Relaxed point defects in CaSn2O3 (Pnma)

Each is one defect in a periodic cell, named by the atoms that it adds and removes. Nearby atoms may have rearranged, and its site needn't be the most stable one. Unless it was free, the lattice is the bulk crystal's, which may come from another functional.

Ca in place of one Sn atom (Ca17O48Sn31, charge +2), loosely relaxed in r2SCAN+rVV10:
96
Lattice="11.4435 0 0 5.7217 0 -10.7741 0 13.9427 0" pbc="T T T"
Sn 12.791 8.426 -10.671
O 6.027 9.17 -10.687
Sn 12.754 12.595 -10.722
Ca 12.726 3.484 -10.605
Ca 6.975 3.565 -10.603
O 12.591 10.509 -10.081
O 8.357 5.358 -9.837
O 14.242 2.007 -9.631
O 8.507 2.093 -9.612
O 14.196 5.026 -9.646
O 11.367 2.007 -9.287
O 5.658 2.07 -9.28
O 11.332 5.019 -9.292
O 5.64 5.107 -9.296
O 9.522 10.505 -8.746
O 15.547 10.517 -8.582
Ca 9.879 3.537 -8.295
Ca 15.551 3.546 -8.315
Sn 12.944 1.426 -8.101
Sn 7.221 1.514 -8.081
Sn 12.917 5.587 -8.093
Sn 9.941 8.47 -8.081
Sn 7.196 5.599 -8.034
Sn 15.69 8.399 -8.042
Sn 9.958 12.539 -8.023
Sn 4.246 12.604 -7.954
Ca 7.314 10.493 -7.764
Ca 13.082 10.491 -7.818
O 13.215 3.515 -7.512
O 7.559 3.609 -7.502
O 11.518 8.992 -6.88
O 5.839 8.941 -6.848
O 11.522 11.938 -6.821
O 5.838 12.017 -6.8
O 8.671 8.992 -6.523
O 14.388 8.977 -6.512
O 8.671 11.95 -6.49
O 14.391 11.966 -6.462
O 4.661 3.473 -6.07
O 10.362 3.451 -6.054
Sn 4.383 1.413 -5.466
Sn 10.074 5.519 -5.454
Ca 4.485 10.45 -5.535
Ca 10.196 10.45 -5.49
Sn 10.065 1.392 -5.439
Sn 4.368 5.536 -5.434
Ca 12.709 3.447 -5.276
Sn 7.128 8.398 -5.299
Sn 12.818 8.403 -5.332
Sn 7.135 12.515 -5.253
Ca 7.009 3.477 -5.213
Sn 12.812 12.468 -5.249
O 6.83 10.453 -4.692
O 12.519 10.425 -4.614
O 2.802 1.964 -4.256
O 8.517 1.967 -4.227
O 2.793 4.94 -4.246
O 8.522 4.98 -4.241
O 5.666 1.967 -3.925
O 11.376 1.952 -3.902
O 5.663 4.977 -3.91
O 11.38 4.953 -3.927
O 3.978 10.495 -3.28
O 9.667 10.425 -3.215
Ca 4.166 3.453 -2.94
Ca 9.839 3.47 -2.933
Sn 1.513 1.403 -2.768
Sn 1.498 5.451 -2.75
Sn 7.216 1.418 -2.694
Sn 7.227 5.548 -2.709
Sn 4.326 8.423 -2.717
Sn 4.224 12.527 -2.714
Sn 9.973 12.491 -2.685
Sn 9.892 8.387 -2.591
Ca 7.299 10.503 -2.428
Ca 1.635 10.334 -2.294
O 1.789 3.391 -2.082
O 7.501 3.487 -2.09
O 5.866 8.978 -1.474
O 5.749 11.988 -1.452
O 11.634 8.725 -1.355
O 11.503 11.906 -1.39
O 3.063 8.847 -1.173
O 2.879 12.011 -1.173
O 8.6 12.07 -1.184
O 8.665 8.978 -1.074
O 4.644 3.507 -0.665
O 10.364 3.552 -0.668
Sn 1.383 13.168 -0.413
Ca 1.729 7.443 -0.163
Ca 4.429 10.454 -0.199
Sn 4.451 5.557 -0.126
Sn 10.017 5.592 -0.064
Ca 9.978 10.577 -0.066
Sn 4.343 1.462 -0.025
Sn 10.093 1.491 -0.042

Ca in place of one Sn atom (Ca17O48Sn31, charge +1, atomic moments summing to 0.7 μB), loosely relaxed in r2SCAN+rVV10:
96
Lattice="11.4435 0 0 5.7217 0 -10.7741 0 13.9427 0" pbc="T T T"
Sn 10.096 5.591 -10.763
Sn 10.042 1.473 -10.72
Sn 15.789 1.479 -10.715
Sn 15.736 5.573 -10.745
Ca 12.69 3.505 -10.519
Ca 6.959 3.562 -10.497
O 12.501 10.449 -10.189
O 8.43 5.171 -9.584
O 14.219 2.023 -9.538
O 8.486 2.083 -9.525
O 14.198 5.019 -9.544
O 6.087 9.096 -9.519
O 11.344 2.013 -9.201
O 5.638 2.068 -9.191
O 11.346 5.032 -9.211
O 5.629 5.121 -9.19
O 9.548 10.458 -8.844
O 15.332 10.623 -8.835
Sn 4.473 8.678 -8.265
Ca 15.546 3.549 -8.206
Ca 9.838 3.557 -8.224
Sn 9.926 8.423 -8.177
Sn 9.917 12.498 -8.171
Sn 15.673 12.611 -8.094
Sn 12.922 1.446 -8.012
Sn 7.202 1.485 -7.995
Sn 12.913 5.591 -8.004
Ca 13.054 10.495 -7.959
Sn 7.194 5.579 -7.924
Ca 7.288 10.357 -7.926
O 7.499 3.543 -7.383
O 13.208 3.52 -7.412
O 11.517 8.97 -7.016
O 5.8 11.924 -6.959
O 11.504 11.966 -6.969
O 5.764 8.943 -6.752
O 14.423 8.986 -6.77
O 8.657 8.949 -6.612
O 8.653 11.928 -6.635
O 14.385 11.99 -6.589
O 4.632 3.483 -5.955
O 10.355 3.481 -5.975
Ca 10.201 10.448 -5.654
Ca 4.436 10.465 -5.584
Sn 12.877 8.373 -5.535
Sn 4.374 1.411 -5.378
Sn 10.047 1.417 -5.384
Sn 7.103 12.502 -5.426
Sn 12.793 12.493 -5.405
Sn 4.343 5.565 -5.319
Sn 10.059 5.557 -5.347
Sn 7.147 8.41 -5.305
Ca 12.699 3.48 -5.178
Ca 6.975 3.488 -5.115
O 12.591 10.42 -4.837
O 6.837 10.476 -4.76
O 2.791 1.974 -4.172
O 8.504 1.983 -4.158
O 2.783 4.945 -4.111
O 8.509 4.973 -4.138
O 5.649 1.961 -3.824
O 11.366 1.967 -3.842
O 5.649 4.985 -3.8
O 11.366 4.958 -3.822
O 9.681 10.523 -3.413
O 4.003 10.478 -3.34
Ca 4.158 3.456 -2.834
Ca 9.832 3.463 -2.844
Sn 9.962 8.445 -2.844
Sn 4.304 12.518 -2.792
Sn 1.491 1.406 -2.705
Sn 4.282 8.395 -2.742
Sn 9.991 12.507 -2.712
Sn 7.221 1.405 -2.623
Sn 1.477 5.428 -2.616
Sn 7.222 5.539 -2.605
Ca 1.662 10.367 -2.53
Ca 7.365 10.478 -2.515
O 1.768 3.367 -1.973
O 7.492 3.467 -1.996
O 11.555 8.894 -1.715
O 5.873 8.939 -1.568
O 5.847 11.995 -1.554
O 11.605 11.923 -1.498
O 2.951 12.022 -1.266
O 3.014 8.903 -1.22
O 8.71 8.957 -1.244
O 8.733 11.925 -1.176
O 4.621 3.525 -0.568
O 10.356 3.551 -0.579
Sn 1.458 13.144 -0.451
Ca 1.376 7.789 -0.257
Ca 10.331 10.334 -0.273
Ca 4.473 10.449 -0.295
Sn 7.153 8.413 -0.026
Sn 7.154 12.494 -0.001

One interstitial Sn atom (Ca16O48Sn33, charge +2), relaxed in r2SCAN+rVV10:
97
Lattice="11.4435 0 0 5.7217 0 -10.7741 0 13.9427 0" pbc="T T T"
Sn 16.014 1.419 -10.762
Ca 13.366 3.431 -10.675
Sn 12.771 8.399 -10.69
Sn 7.112 12.46 -10.741
Sn 12.841 12.51 -10.724
Ca 7.611 3.472 -10.554
O 6.82 10.336 -10.13
O 12.517 10.449 -10.119
O 11.853 4.991 -9.783
O 11.865 1.886 -9.727
O 6.077 5.005 -9.66
O 6.1 2.025 -9.504
O 8.908 5.148 -9.507
O 8.949 1.99 -9.28
O 14.708 2.032 -9.267
O 14.683 4.959 -9.344
Sn 7.36 6.326 -8.698
O 9.648 10.484 -8.743
O 15.417 10.469 -8.675
Ca 10.625 3.432 -8.59
Ca 4.811 3.541 -8.239
Sn 13.104 5.564 -8.192
Sn 7.437 1.283 -8.07
Sn 13.142 1.429 -8.108
Sn 15.712 8.41 -8.084
Sn 9.973 8.469 -8.132
Sn 9.957 12.536 -8.086
Sn 15.696 12.547 -8.069
Ca 7.32 10.475 -7.867
Ca 13.072 10.483 -7.875
O 12.8 3.515 -7.565
O 7.171 3.259 -7.138
O 5.81 8.971 -6.854
O 11.54 8.984 -6.935
O 5.808 11.972 -6.865
O 11.529 11.963 -6.903
Sn 8.697 4.562 -6.615
O 14.397 8.943 -6.568
O 8.684 8.977 -6.566
O 8.663 11.93 -6.562
O 14.386 11.971 -6.556
O 10.108 3.087 -6.293
O 4.381 3.382 -5.963
Ca 4.459 10.477 -5.578
Ca 10.198 10.473 -5.581
Sn 9.827 1.161 -5.381
Sn 4.043 1.305 -5.381
Sn 4.093 5.475 -5.44
Sn 12.818 8.407 -5.399
Sn 12.811 12.528 -5.373
Ca 12.379 3.484 -5.283
Sn 7.116 8.457 -5.339
Sn 7.116 12.52 -5.348
Ca 6.533 3.286 -4.939
Sn 10.091 6.471 -4.846
O 12.532 10.443 -4.767
O 6.807 10.467 -4.713
O 8.325 5.026 -4.477
O 2.478 1.975 -4.264
O 2.518 4.943 -4.259
O 8.26 1.901 -4.233
O 11.106 1.977 -3.925
O 5.367 4.963 -3.859
O 11.146 5.03 -3.837
O 5.329 1.796 -3.74
O 9.641 10.334 -3.33
O 3.969 10.467 -3.327
Ca 9.6 3.474 -3.027
Ca 3.841 3.407 -2.922
Sn 6.987 5.555 -2.766
Sn 4.268 8.408 -2.761
Sn 12.66 1.41 -2.709
Sn 9.96 12.449 -2.694
Sn 4.235 12.532 -2.708
Sn 7.028 1.329 -2.636
Sn 12.785 5.496 -2.644
Sn 9.875 8.399 -2.57
Ca 1.621 10.479 -2.546
Ca 7.286 10.463 -2.458
O 7.269 3.495 -2.224
O 1.548 3.462 -2.066
O 5.802 8.938 -1.5
O 11.517 8.972 -1.55
O 11.524 11.915 -1.486
O 5.8 11.987 -1.485
O 2.953 8.964 -1.239
O 2.93 11.942 -1.189
O 8.669 11.925 -1.173
O 8.648 8.974 -1.076
O 9.965 3.443 -0.729
O 4.259 3.404 -0.645
Sn 4.573 5.497 -0.25
Ca 4.466 10.47 -0.214
Sn 4.483 1.327 -0.062
Sn 10.217 5.479 -0.129
Sn 1.399 8.396 -0.105
Ca 10.187 10.467 -0.128

One interstitial Sn atom (Ca16O48Sn33, charge +4), loosely relaxed in r2SCAN+rVV10:
97
Lattice="11.4435 0 0 5.7217 0 -10.7741 0 13.9427 0" pbc="T T T"
Sn 10.102 1.443 -10.732
Sn 15.833 1.418 -10.67
Sn 15.791 5.588 -10.699
Ca 6.996 3.461 -10.553
Ca 12.748 3.479 -10.454
O 6.769 10.524 -10.252
O 12.112 9.681 -9.881
O 8.536 4.974 -9.624
O 8.539 2.016 -9.538
O 14.256 1.97 -9.491
O 14.251 4.996 -9.483
O 5.695 1.992 -9.158
O 11.395 1.975 -9.183
O 11.353 5.039 -9.149
O 5.673 5.054 -9.149
O 9.575 10.563 -8.988
Sn 10.577 8.811 -8.946
O 15.344 10.545 -8.859
Sn 15.636 8.465 -8.255
Ca 9.906 3.478 -8.219
Ca 15.597 3.486 -8.199
Sn 9.904 12.599 -8.184
Sn 15.713 12.615 -8.233
Sn 7.297 5.525 -8.114
Sn 7.276 1.442 -8.004
Sn 12.957 1.423 -7.963
Sn 12.962 5.517 -7.957
Ca 7.294 10.414 -7.991
Ca 13.158 10.6 -8.026
O 13.251 3.478 -7.364
O 7.575 3.605 -7.37
O 11.482 11.897 -7.069
Sn 9.449 7.264 -7.015
O 5.71 8.979 -6.971
O 5.802 11.987 -7.04
O 11.238 8.68 -6.943
O 14.281 9.019 -6.763
O 8.643 11.904 -6.693
O 14.371 12.079 -6.699
O 8.503 8.892 -6.405
O 10.456 3.619 -5.953
O 4.684 3.477 -5.945
Ca 10.149 10.453 -5.673
Ca 4.377 10.561 -5.724
Sn 12.85 8.403 -5.457
Sn 12.751 12.548 -5.52
Sn 7.081 12.56 -5.505
Sn 4.395 1.387 -5.382
Sn 10.15 1.435 -5.334
Sn 4.428 5.535 -5.34
Sn 6.79 8.488 -5.269
Ca 7.009 3.454 -5.151
Ca 12.833 3.475 -5.097
Sn 10.18 5.426 -5.069
O 12.5 10.436 -4.931
O 6.693 10.538 -4.813
O 2.853 1.949 -4.15
O 8.585 2.002 -4.133
O 8.55 4.917 -4.077
O 2.863 5 -4.132
O 5.713 1.936 -3.83
O 11.432 1.991 -3.821
O 5.717 4.948 -3.806
O 11.467 4.957 -3.658
O 3.899 10.541 -3.451
O 9.673 10.474 -3.42
Sn 4.184 8.48 -2.868
Sn 4.19 12.611 -2.93
Sn 9.982 12.553 -2.865
Ca 4.191 3.431 -2.843
Sn 9.947 8.438 -2.783
Sn 7.274 1.43 -2.671
Ca 9.934 3.389 -2.686
Sn 1.559 1.402 -2.619
Sn 7.23 5.445 -2.562
Ca 1.563 10.528 -2.634
Ca 7.338 10.547 -2.595
Sn 1.667 5.541 -2.527
O 1.858 3.469 -1.997
O 7.559 3.399 -1.943
O 5.815 8.999 -1.734
O 5.823 12.112 -1.706
O 11.529 8.973 -1.614
O 11.51 12.023 -1.633
O 2.909 12.086 -1.372
O 8.627 9.013 -1.268
O 2.964 9.056 -1.279
O 8.641 12.08 -1.326
O 4.733 3.499 -0.584
O 10.398 3.515 -0.473
Ca 4.482 10.66 -0.524
Sn 7.131 13.185 -0.488
Sn 7.073 8.007 -0.382
Ca 10.171 10.538 -0.322
Sn 1.403 8.493 -0.076
Sn 1.368 12.591 -0.096
Sn 4.413 5.527 -0.011

One interstitial Sn atom (Ca16O48Sn33), loosely relaxed in r2SCAN+rVV10:
97
Lattice="11.4435 0 0 5.7217 0 -10.7741 0 13.9427 0" pbc="T T T"
Sn 10.211 1.102 -10.69
Ca 7.135 3.357 -10.658
Sn 8.775 7.488 -10.704
Sn 12.73 8.457 -10.716
Sn 7.005 12.529 -10.651
Sn 12.715 12.603 -10.697
Ca 12.876 3.286 -10.632
Sn 6.133 8.398 -10.297
O 12.449 10.521 -10.083
O 6.604 10.508 -10.013
O 8.703 4.839 -9.781
O 14.362 4.924 -9.685
O 8.627 1.859 -9.6
O 14.376 1.885 -9.593
O 11.518 4.836 -9.433
O 5.815 4.937 -9.374
O 5.771 1.931 -9.291
O 11.506 1.848 -9.206
O 9.59 10.509 -8.676
O 15.224 10.491 -8.615
Ca 9.994 3.398 -8.357
Ca 15.703 3.463 -8.349
Sn 7.412 5.446 -8.188
Sn 13.028 5.504 -8.183
Sn 7.322 1.361 -8.071
Sn 15.567 12.553 -8.05
Sn 13.095 1.377 -8.012
Sn 15.431 8.369 -7.999
Sn 9.867 8.496 -8.004
Sn 9.88 12.565 -8.004
Ca 7.22 10.503 -7.802
Ca 12.948 10.512 -7.801
O 7.649 3.441 -7.515
O 13.366 3.464 -7.504
O 5.677 8.95 -6.901
O 5.719 12.023 -6.858
O 11.43 8.996 -6.811
O 11.432 11.997 -6.789
O 8.563 9.002 -6.502
O 8.577 11.988 -6.487
O 14.288 12.036 -6.49
O 14.256 9.065 -6.37
O 4.766 3.486 -6.104
O 10.486 3.515 -6.087
Ca 4.387 10.531 -5.587
Sn 4.451 1.433 -5.494
Sn 10.187 1.456 -5.466
Sn 4.486 5.548 -5.489
Sn 10.17 5.571 -5.462
Ca 10.08 10.506 -5.478
Ca 7.112 3.491 -5.258
Ca 12.817 3.532 -5.259
Sn 6.965 8.396 -5.347
Sn 7.004 12.539 -5.3
Sn 12.707 8.476 -5.216
Sn 12.738 12.543 -5.247
O 6.714 10.461 -4.722
O 12.383 10.516 -4.602
O 2.889 2.01 -4.291
O 8.622 1.992 -4.26
O 2.907 5.024 -4.288
O 8.613 4.998 -4.269
O 5.772 1.975 -3.976
O 5.775 4.975 -3.969
O 11.482 2.019 -3.937
O 11.483 5.041 -3.911
O 3.888 10.679 -3.35
O 9.562 10.563 -3.247
Ca 4.264 3.452 -2.978
Ca 9.949 3.507 -2.954
Sn 4.321 8.645 -2.892
Sn 1.609 1.449 -2.75
Sn 7.311 1.439 -2.734
Sn 1.642 5.57 -2.736
Sn 7.296 5.557 -2.711
Sn 9.834 8.485 -2.66
Sn 9.919 12.621 -2.665
Sn 4.121 12.676 -2.607
Ca 7.276 10.58 -2.464
Ca 1.515 10.446 -2.337
O 1.919 3.529 -2.129
O 7.624 3.497 -2.116
O 11.406 8.989 -1.454
O 5.806 9.051 -1.548
O 5.731 12.036 -1.478
O 11.44 12.012 -1.43
O 3.039 9.034 -1.307
O 8.561 12.113 -1.151
O 8.597 9.047 -1.089
O 2.846 11.975 -1.084
O 4.812 2.985 -0.756
O 10.479 3.399 -0.699
Sn 4.66 5.139 -0.34
Ca 4.441 10.557 -0.17
Sn 10.198 5.461 -0.115
Ca 9.977 10.644 -0.111
Sn 10.208 1.344 -0.043

One interstitial Sn atom (Ca16O48Sn33, charge -2), relaxed in r2SCAN+rVV10:
97
Lattice="11.4435 0 0 5.7217 0 -10.7741 0 13.9427 0" pbc="T T T"
Sn 15.806 1.336 -10.742
Sn 12.74 8.568 -10.731
Ca 12.642 3.327 -10.61
Ca 6.986 3.381 -10.568
Sn 7.263 12.445 -10.613
Sn 10.177 0.886 -10.538
Sn 6.444 8.299 -10.419
Sn 9.291 8.07 -10.232
O 12.49 10.674 -10.154
O 6.623 10.425 -10.1
O 8.575 1.954 -9.651
O 8.494 4.853 -9.629
O 14.211 4.936 -9.632
O 14.239 1.938 -9.547
O 11.349 4.882 -9.463
O 5.645 4.947 -9.274
O 5.663 1.919 -9.216
O 9.096 11.573 -9.208
O 11.376 1.953 -9.149
O 15.284 10.41 -8.742
Ca 9.867 3.467 -8.285
Ca 15.561 3.473 -8.305
Sn 12.857 5.522 -8.18
Sn 15.586 8.335 -8.158
Sn 15.658 12.459 -8.183
Sn 7.296 1.347 -8.096
Sn 7.232 5.446 -8.075
Sn 12.955 1.433 -7.973
Ca 12.983 10.411 -7.901
Ca 7.486 10.452 -7.948
Sn 9.852 12.952 -7.878
Sn 10.057 7.613 -7.498
O 7.558 3.408 -7.44
O 13.219 3.512 -7.43
O 5.809 8.911 -7.022
O 5.823 11.936 -7.008
O 11.466 11.911 -6.965
O 11.516 8.866 -6.779
O 8.708 8.917 -6.574
O 14.361 11.95 -6.633
O 14.37 8.977 -6.516
O 8.674 11.944 -6.448
O 4.653 3.529 -6.074
O 10.4 3.713 -5.994
Ca 4.486 10.455 -5.721
Ca 10.192 10.45 -5.588
Sn 4.357 1.469 -5.478
Sn 10.083 1.568 -5.372
Sn 4.384 5.554 -5.381
Sn 7.047 8.379 -5.428
Sn 7.03 12.503 -5.392
Sn 12.788 12.528 -5.436
Ca 7.053 3.501 -5.176
Ca 12.738 3.555 -5.157
Sn 12.884 8.465 -5.235
Sn 10.167 5.648 -5.131
O 6.779 10.418 -4.802
O 12.501 10.514 -4.717
O 2.816 2.025 -4.237
O 8.53 2.036 -4.172
O 2.818 5.002 -4.166
O 8.53 5.035 -4.12
O 5.701 1.994 -4.006
O 5.685 4.958 -3.881
O 11.411 2.047 -3.847
O 11.423 4.953 -3.66
O 3.968 10.612 -3.497
O 9.683 10.454 -3.341
Sn 4.39 8.614 -2.873
Ca 4.218 3.408 -2.815
Ca 9.808 3.446 -2.807
Sn 10.08 12.54 -2.751
Sn 4.202 12.619 -2.834
Sn 1.551 1.414 -2.695
Sn 9.907 8.41 -2.682
Sn 7.176 5.585 -2.613
Ca 7.394 10.574 -2.563
Sn 7.027 1.488 -2.533
Sn 1.626 5.511 -2.541
Ca 1.599 10.422 -2.42
O 1.899 3.435 -1.995
O 7.525 3.562 -2.038
O 5.848 12.108 -1.671
O 5.919 9.132 -1.625
O 11.529 8.902 -1.538
O 11.552 11.953 -1.497
O 3.154 9.071 -1.309
O 2.902 12.001 -1.329
O 8.691 12.058 -1.254
O 5.235 2.209 -1.149
O 8.67 9.028 -1.138
O 10.384 3.405 -0.591
Sn 4.259 5.507 -0.192
Ca 10.145 10.568 -0.215
Ca 4.522 10.79 -0.227
Sn 7.126 12.701 -0.098
Sn 10.06 5.491 -0.048

One interstitial Sn atom (Ca16O48Sn33, charge -3, atomic moments summing to 0.6 μB), loosely relaxed in r2SCAN+rVV10:
97
Lattice="11.4435 0 0 5.7217 0 -10.7741 0 13.9427 0" pbc="T T T"
Sn 12.755 12.458 -10.729
Sn 15.786 1.438 -10.614
Ca 6.968 3.493 -10.524
Ca 12.78 3.479 -10.444
O 6.723 10.182 -10.298
O 12.464 10.399 -10.144
O 8.533 2.003 -9.75
O 8.522 4.989 -9.681
O 14.262 5.079 -9.55
O 14.269 2.046 -9.411
O 5.718 5.183 -9.379
O 11.384 2.016 -9.249
O 11.377 4.961 -9.172
O 5.726 2.045 -9.14
Sn 7.287 6.442 -8.848
O 15.382 10.429 -8.825
O 9.601 10.456 -8.795
Sn 7.364 0.96 -8.333
Sn 15.664 12.497 -8.258
Ca 15.641 3.583 -8.238
Sn 9.867 12.527 -8.183
Ca 9.735 3.43 -8.144
Sn 4.311 8.422 -8.085
Sn 9.965 8.407 -8.106
Sn 12.947 5.635 -8.004
Ca 7.315 10.397 -7.98
Ca 13.05 10.442 -7.923
Sn 12.758 1.63 -7.78
O 13.383 3.668 -7.354
O 5.802 11.936 -7.104
O 11.514 11.995 -7.061
O 8.094 2.299 -7.003
O 11.544 8.978 -6.914
O 5.839 9.013 -6.815
O 14.388 11.981 -6.687
O 14.418 9.001 -6.626
O 8.692 9.052 -6.563
O 8.578 11.924 -6.637
O 11.022 2.599 -6.451
Sn 7.804 5.727 -6.243
O 4.719 3.242 -6
Ca 10.191 10.562 -5.692
Sn 7.009 13.012 -5.722
Ca 4.551 10.572 -5.63
Sn 12.804 12.622 -5.532
Sn 10.047 1.122 -5.379
Sn 4.511 5.352 -5.41
Sn 12.879 8.446 -5.368
Sn 4.337 1.215 -5.33
Ca 6.982 3.066 -5.25
Sn 7.184 8.274 -5.303
Ca 12.73 3.376 -5.125
Sn 10.319 6.262 -4.868
O 12.493 10.559 -4.878
O 6.2 11.706 -4.327
O 2.922 4.85 -4.154
O 2.806 1.868 -4.137
O 8.629 2.011 -4.083
O 5.673 1.771 -3.762
O 11.387 1.871 -3.786
O 5.761 4.759 -3.834
O 11.513 4.866 -3.82
O 8.803 5.221 -3.726
O 9.458 10.58 -3.513
O 3.912 10.354 -3.425
Sn 9.677 8.55 -2.957
Ca 4.193 3.328 -2.876
Sn 4.243 8.317 -2.866
Sn 4.379 12.434 -2.92
Ca 9.945 3.43 -2.823
Ca 1.615 10.495 -2.679
Sn 9.832 12.571 -2.714
Sn 1.496 1.327 -2.599
Sn 7.331 1.338 -2.587
Sn 1.655 5.422 -2.63
Ca 7.153 10.531 -2.639
Sn 7.188 5.373 -2.485
O 1.85 3.393 -1.983
O 11.386 9.034 -1.955
O 7.586 3.349 -1.915
O 5.714 8.958 -1.56
O 11.445 11.903 -1.619
O 2.848 8.848 -1.372
O 5.701 11.928 -1.446
O 8.582 8.977 -1.273
O 2.89 11.874 -1.297
O 8.583 11.898 -1.194
O 4.776 3.507 -0.667
O 10.387 3.489 -0.545
Sn 1.152 8.237 -0.435
Ca 4.332 10.38 -0.285
Ca 10.133 10.392 -0.305
Sn 4.446 1.458 -0.054
Sn 10.031 5.576 -0.098
Sn 7.022 8.382 -0.056
Sn 1.34 12.342 -0.088
Sn 4.467 5.513 -0.017

One interstitial Sn atom (Ca16O48Sn33, charge -1, atomic moments summing to 0.6 μB), loosely relaxed in r2SCAN+rVV10:
97
Lattice="11.4435 0 0 5.7217 0 -10.7741 0 13.9427 0" pbc="T T T"
Sn 12.691 8.409 -10.758
Sn 10.224 1.137 -10.704
Sn 8.777 7.568 -10.692
Sn 6.98 12.537 -10.655
Sn 12.687 12.544 -10.68
Ca 12.868 3.33 -10.623
Ca 7.165 3.394 -10.648
Sn 6.154 8.366 -10.311
O 12.43 10.464 -10.094
O 6.577 10.54 -10.027
O 8.728 4.854 -9.72
O 14.378 4.948 -9.672
O 8.64 1.867 -9.596
O 14.385 1.91 -9.606
O 5.831 4.941 -9.356
O 11.532 4.862 -9.403
O 5.785 1.95 -9.293
O 11.523 1.86 -9.214
O 9.628 10.433 -8.632
O 15.206 10.473 -8.636
Ca 10.008 3.409 -8.358
Ca 15.714 3.473 -8.348
Sn 7.43 5.456 -8.161
Sn 13.04 5.528 -8.164
Sn 7.332 1.365 -8.074
Sn 9.878 12.492 -8.062
Sn 15.573 12.525 -8.088
Sn 13.112 1.39 -8.024
Sn 15.44 8.361 -8
Sn 9.909 8.317 -7.902
Ca 7.262 10.435 -7.832
Ca 12.929 10.483 -7.808
O 7.66 3.434 -7.498
O 13.382 3.472 -7.5
O 5.678 8.941 -6.89
O 5.732 11.994 -6.909
O 11.438 12.012 -6.817
O 11.456 9.024 -6.738
O 8.564 8.989 -6.455
O 8.575 11.977 -6.521
O 14.292 12.035 -6.519
O 14.267 9.068 -6.371
O 4.781 3.486 -6.101
O 10.489 3.51 -6.093
Ca 4.392 10.539 -5.608
Sn 4.46 1.44 -5.469
Sn 10.188 1.457 -5.462
Sn 4.49 5.552 -5.487
Sn 10.175 5.569 -5.451
Ca 10.084 10.513 -5.502
Ca 12.821 3.53 -5.255
Sn 6.96 8.403 -5.322
Sn 7 12.538 -5.347
Sn 12.742 12.569 -5.281
Ca 7.115 3.498 -5.247
Sn 12.73 8.507 -5.185
O 6.698 10.481 -4.724
O 12.388 10.563 -4.597
O 2.897 2.025 -4.271
O 8.625 1.997 -4.25
O 2.912 5.019 -4.299
O 8.613 4.993 -4.264
O 5.777 4.986 -3.959
O 5.77 1.999 -3.948
O 11.484 2.019 -3.93
O 11.479 5.001 -3.926
O 3.877 10.687 -3.383
O 9.546 10.554 -3.262
Sn 4.302 8.637 -2.954
Ca 4.256 3.488 -2.95
Ca 9.955 3.512 -2.944
Sn 1.622 5.622 -2.762
Sn 7.315 1.45 -2.72
Sn 1.612 1.483 -2.726
Sn 7.302 5.568 -2.701
Sn 9.828 8.473 -2.673
Sn 9.886 12.61 -2.673
Sn 4.105 12.651 -2.587
Ca 7.253 10.564 -2.47
Ca 1.488 10.458 -2.342
O 7.634 3.501 -2.104
O 1.921 3.555 -2.124
O 5.781 9.025 -1.589
O 11.374 9.008 -1.451
O 5.7 11.99 -1.454
O 2.992 9.011 -1.426
O 11.414 12.027 -1.443
O 8.537 12.091 -1.152
O 8.569 9.023 -1.114
O 2.832 11.95 -1.069
O 4.796 3.044 -0.73
O 10.495 3.421 -0.692
Sn 4.661 5.238 -0.306
Sn 10.226 1.37 -0.051
Sn 10.222 5.488 -0.098
Ca 4.39 10.468 -0.149
Ca 9.972 10.609 -0.131
